Relaxed point defects in CoGa2Al6 (P-62m)

Each is one defect in a periodic cell, named by the atoms that it adds and removes. Nearby atoms may have rearranged, and its site needn't be the most stable one. Unless it was free, the lattice is the bulk crystal's, which may come from another functional.

One interstitial Cl atom (Al54ClCo9Ga18), relaxed in r2SCAN with the lattice free:
82
Lattice="0.0369 0.0508 -11.0878 0.0128 -11.67 0.0566 -10.1059 -5.8236 0.0608" pbc="T T T"
Al -1.188 -9.466 -11.008
Al -4.646 -7.933 -10.987
Co -3.406 -5.828 -10.968
Al -7.621 -5.667 -10.985
Al -4.636 -3.734 -10.952
Al -1.358 -1.808 -11.019
Al -7.585 -9.455 -10.9
Al -1.021 -5.993 -10.813
Al -5.839 -13.055 -9.186
Al -8.256 -11.617 -9.203
Ga -3.319 -9.698 -9.153
Al -9.302 -7.169 -9.222
Ga -3.313 -1.94 -9.233
Al -9.247 -16.021 -9.106
Ga -10.045 -13.563 -9.12
Al -1.57 -11.54 -9.143
Al -5.783 -10.282 -9.139
Ga -6.728 -7.726 -9.129
Al -2.63 -7.263 -9.112
Al -5.003 -5.815 -9.116
Al -2.555 -4.453 -9.13
Ga -6.706 -3.844 -9.099
Ga -10.061 -9.697 -9.018
Al -7.66 -9.506 -7.362
Al -1.311 -1.906 -7.431
Co -10.066 -17.408 -7.289
Al -7.895 -13.712 -7.338
Co -6.621 -11.67 -7.34
Al -4.18 -11.706 -7.321
Al -1.153 -9.45 -7.312
Al -4.639 -7.941 -7.269
Al -0.992 -6.049 -7.343
Al -7.675 -5.813 -7.328
Co -3.386 -5.848 -7.289
Al -4.538 -3.732 -7.284
Ga -10.042 -9.692 -6.387
Ga -6.695 -3.869 -5.558
Ga -3.325 -1.961 -5.567
Al -9.247 -16.03 -5.453
Ga -10.023 -13.56 -5.467
Al -5.843 -13.069 -5.506
Al -8.271 -11.591 -5.484
Al -1.572 -11.561 -5.521
Al -5.806 -10.285 -5.507
Ga -6.741 -7.732 -5.489
Al -2.595 -7.255 -5.476
Al -9.322 -7.193 -5.481
Ga -3.323 -9.703 -5.418
Al -4.977 -5.827 -5.445
Al -2.469 -4.462 -5.425
Ga -10.069 -9.728 -3.888
Al -7.811 -13.815 -3.696
Al -7.643 -5.688 -3.684
Al -4.6 -3.739 -3.651
Al -1.457 -1.81 -3.714
Co -10.068 -17.385 -3.59
Al -4.189 -11.751 -3.635
Co -6.624 -11.684 -3.647
Al -7.539 -9.449 -3.638
Al -1.122 -9.413 -3.64
Al -4.64 -7.952 -3.606
Al -0.993 -6.252 -3.597
Co -3.382 -5.855 -3.584
Al -5.819 -13.109 -1.787
Al -8.179 -11.76 -1.847
Al -1.576 -11.565 -1.797
Al -5.83 -10.306 -1.768
Ga -3.339 -9.71 -1.834
Al -9.261 -7 -1.827
Al -5.075 -5.874 -1.752
Ga -6.71 -3.872 -1.823
Ga -3.322 -1.97 -1.762
Al -9.26 -15.956 -1.703
Ga -6.815 -7.803 -1.688
Al -2.625 -7.248 -1.695
Al -2.724 -4.51 -1.727
Ga -10.083 -13.499 -1.549
Cl -0.373 -3.894 -1.036
Co -10.088 -17.447 0.11
Al -7.852 -13.828 0.082
Co -6.689 -11.686 0.053
Al -4.234 -11.7 0.054
